Relaxed structures from a DFT study of Ti substituting for Si at the (011) twin boundary in C54 TiSi2

They can include metastable forms and reference structures, such as a clean host or a free molecule. Learned potentials proposed many of the starting structures, and made any amorphous part.

A bicrystal and its third vector (Si127Ti65), relaxed in r2SCAN:
192
Lattice="9.5577 5.9227 0.0057 -9.5577 5.9227 -0.0113 0.0213 -0.0114 23.9399" pbc="T T T"
Ti -0.639 1.707 -0.004
Ti -4.143 4.668 -0.005
Ti 0.637 4.667 0
Ti 5.414 4.669 0.012
Ti -0.64 7.631 0.002
Ti 4.138 7.629 -0.001
Ti 0.637 10.591 -0.001
Si -3.003 2.644 1.146
Si -6.56 5.609 1.149
Si -1.778 5.607 1.147
Si 1.781 2.646 1.157
Si 2.997 5.606 1.156
Si 7.779 5.605 1.165
Si -3.003 8.569 1.153
Si 1.775 8.566 1.154
Si 0.606 0.644 1.994
Si -5.389 3.606 1.983
Si -0.604 3.609 1.989
Si 4.173 3.607 1.994
Si -4.177 6.569 1.991
Si 0.602 6.57 1.996
Si 5.381 6.568 1.993
Si -0.604 9.53 1.994
Ti -1.776 1.568 3.014
Ti -3.004 4.531 3.012
Ti 1.779 4.535 3.034
Ti 6.557 4.534 3.038
Ti -6.558 7.492 3.021
Ti -1.779 7.492 3.023
Ti 2.998 7.494 3.029
Ti 1.775 10.45 3.026
Si 0.595 2.497 3.973
Si -5.372 5.461 3.967
Si -0.594 5.466 3.978
Si 4.191 5.47 3.977
Si -4.191 8.429 3.978
Si 0.582 8.424 3.989
Si 5.365 8.43 3.97
Si -0.584 11.388 3.985
Si -1.786 3.505 4.991
Si 2.997 3.514 5.03
Si -7.775 6.468 5.017
Si -2.998 6.471 5.013
Si 1.789 6.478 5.03
Si 6.566 6.49 5.014
Si -1.788 9.443 5.021
Si 2.985 9.441 5.025
Ti -0.585 1.486 5.965
Ti -4.19 4.435 5.964
Ti 0.603 4.428 5.971
Ti 5.381 4.448 5.987
Ti -5.383 7.382 5.956
Ti -0.599 7.403 6
Ti 4.182 7.411 5.972
Ti 0.584 10.352 6.007
Si -2.983 2.414 6.913
Si 1.799 2.387 6.934
Si -6.574 5.347 6.944
Si -1.789 5.316 6.888
Si 3.003 5.363 6.936
Si 7.784 5.39 6.93
Si -3.014 8.302 6.885
Si 1.796 8.314 6.938
Si 0.58 0.441 7.985
Si -5.358 3.41 7.99
Si -0.568 3.416 7.969
Si 4.196 3.403 7.971
Si -4.205 6.367 7.979
Si 0.627 6.354 7.976
Si 5.371 6.416 7.963
Si -0.656 9.341 8.033
Ti -1.766 7.175 8.801
Ti -1.778 1.418 8.912
Ti 1.808 4.321 8.932
Ti -2.986 4.354 8.942
Ti 6.53 4.4 8.866
Ti -6.537 7.305 8.937
Ti 2.993 7.304 8.953
Ti 1.776 10.248 8.951
Si -0.587 11.262 9.937
Si 0.616 2.308 9.972
Si -0.56 5.223 9.972
Si -5.367 5.259 9.973
Si 4.21 5.267 9.957
Si 0.64 8.119 9.995
Si 5.417 8.204 9.982
Si -4.128 8.256 9.951
Ti -1.667 9.076 10.636
Si -1.761 3.262 10.819
Si 3.043 3.27 10.818
Si 6.657 6.132 10.806
Si -7.778 6.228 10.797
Si 1.832 6.167 10.841
Si -2.911 6.279 10.826
Si 3.028 9.185 10.827
Ti -0.612 1.238 11.976
Ti -4.106 4.211 11.96
Ti 0.664 4.174 11.991
Ti 5.437 4.186 12.006
Ti 4.176 7.141 11.98
Ti -5.375 7.156 11.961
Ti 0.654 10.126 11.981
Ti -0.585 7.072 12.054
Si 3.032 3.249 13.135
Si -1.752 3.255 13.128
Si -7.748 6.206 13.122
Si -2.966 6.226 13.146
Si 6.584 6.209 13.131
Si -1.755 9.172 13.103
Si 3.036 9.167 13.137
Si 1.822 6.201 13.153
Si 0.636 2.28 13.984
Si -5.348 5.248 13.965
Si -0.558 5.225 14.01
Si 4.208 5.244 13.987
Si -4.138 8.213 13.984
Si 0.642 8.211 14
Si 5.422 8.215 13.967
Si -0.575 11.16 13.996
Ti -1.744 1.363 15.004
Ti -2.962 4.322 15.013
Ti 1.819 4.311 15.022
Ti 6.599 4.322 15.028
Ti -6.522 7.28 14.996
Ti -1.736 7.276 15.03
Ti 3.041 7.287 15.016
Ti 1.82 10.244 15.019
Si 0.623 0.424 15.965
Si -5.328 3.391 15.961
Si -0.551 3.381 15.969
Si 4.23 3.382 15.968
Si 0.638 6.348 15.972
Si -4.152 6.353 15.965
Si 5.409 6.354 15.964
Si -0.549 9.308 15.974
Si -2.952 2.375 17.003
Si 1.828 2.371 17.011
Si -6.526 5.336 17.005
Si -1.747 5.338 17.006
Si 3.034 5.337 17.01
Si 7.812 5.341 17.02
Si -2.953 8.298 17.009
Si 1.83 8.298 17.014
Ti -0.554 1.452 17.961
Ti -4.142 4.416 17.958
Ti 0.638 4.413 17.966
Ti 5.416 4.415 17.974
Ti -5.336 7.376 17.955
Ti -0.555 7.376 17.967
Ti 4.224 7.378 17.964
Ti 0.638 10.339 17.967
Si -1.745 3.493 18.914
Si 3.032 3.493 18.92
Si -7.73 6.456 18.91
Si -2.951 6.454 18.92
Si 1.829 6.455 18.92
Si 6.607 6.456 18.918
Si -1.746 9.417 18.919
Si 3.033 9.417 18.922
Si 0.631 2.481 19.962
Si -5.327 5.443 19.956
Si -0.549 5.443 19.955
Si 4.232 5.444 19.96
Si -4.148 8.407 19.96
Si 0.631 8.405 19.961
Si 5.409 8.405 19.961
Si -0.549 11.366 19.962
Ti -1.737 1.548 20.908
Ti -2.96 4.509 20.907
Ti 1.819 4.51 20.914
Ti 6.599 4.51 20.924
Ti -6.516 7.471 20.902
Ti -1.737 7.471 20.914
Ti 3.042 7.47 20.914
Ti 1.819 10.432 20.916
Si 0.646 0.624 21.948
Si -5.341 3.583 21.942
Si -0.563 3.584 21.943
Si 4.217 3.584 21.947
Si -4.132 6.546 21.947
Si 0.645 6.545 21.949
Si 5.425 6.545 21.948
Si -0.564 9.507 21.948
Si -2.959 2.624 22.779
Si 1.822 2.622 22.787
Si -6.516 5.585 22.781
Si -1.737 5.584 22.779
Si 3.043 5.583 22.787
Si 7.821 5.583 22.798
Si -2.96 8.546 22.785
Si 1.82 8.545 22.786
Ti -5.396 7.619 23.927
